Relaxed structures: P6422 TaSi2(0001) on Fm-3m Ag(111)

1 cell of TaSi2(0001) on 3 of Ag(111), with [2-1-10] along [1-21]; the film is strained by +4.9% and +4.9% in the plane and −1.8% along its normal. The learned potential PET-MAD placed the film on the substrate, for up to three pairs of terminations. DFT then relaxed up to 6 Å on each side of the interface, with the rest of the substrate held and the rest of the film rigid, and the same atoms of each slab alone.

The interface (15 Ag, 12 Si and 6 Ta atoms), relaxed in r2SCAN+rVV10:
33
Lattice="0 5.0002 0 -4.3303 -2.5001 0 0 0 35.84" pbc="T T F"
Ag -4.329 -0.834 6.729
Ag -2.886 1.666 6.729
Ag -1.442 4.166 6.729
Ag -2.886 -0.004 9.088
Ag -4.329 2.496 9.088
Ag -1.442 2.496 9.088
Ag -2.887 -1.667 11.438
Ag -1.443 0.833 11.438
Ag 0 3.334 11.438
Ag -2.856 1.625 13.78
Ag -0.008 1.624 13.778
Ag -1.423 4.096 13.81
Ag -2.874 -0.102 16.072
Ag -4.291 2.434 16.086
Ag -1.441 2.365 16.288
Si -4.211 -0.438 18.383
Si -2.981 1.764 18.364
Ta -1.417 -0.589 18.552
Ta -3.579 -1.832 20.552
Si -2.072 0.768 20.583
Si -0.764 3.059 20.587
Ta -3.582 0.659 22.722
Si -0.737 0.721 22.724
Si -2.098 3.095 22.726
Ta -1.423 -0.591 24.88
Si -2.81 1.918 24.876
Si -0.033 1.903 24.875
Ta -3.586 -1.84 27.03
Si -2.104 0.717 27.004
Si -0.733 3.103 27.003
Ta -3.584 0.661 29.034
Si -0.802 0.622 29.165
Si -2.041 3.21 29.16

The strained slab of P6422 TaSi2(0001) alone (12 Si and 6 Ta atoms), relaxed in r2SCAN+rVV10:
18
Lattice="0 5.0002 0 -4.3303 -2.5001 0 0 0 24" pbc="T T F"
Si -4.285 -0.498 6.569
Si -2.853 1.652 6.572
Ta -1.411 -0.679 6.756
Ta -3.57 -1.925 8.736
Si -2.066 0.679 8.764
Si -0.746 2.968 8.764
Ta -3.571 0.573 10.911
Si -0.724 0.638 10.911
Si -2.087 3.008 10.911
Ta -1.407 -0.678 13.069
Si -2.794 1.832 13.066
Si -0.017 1.816 13.065
Ta -3.57 -1.927 15.219
Si -2.088 0.63 15.194
Si -0.717 3.016 15.192
Ta -3.568 0.574 17.223
Si -2.025 3.123 17.35
Si -0.786 0.535 17.354
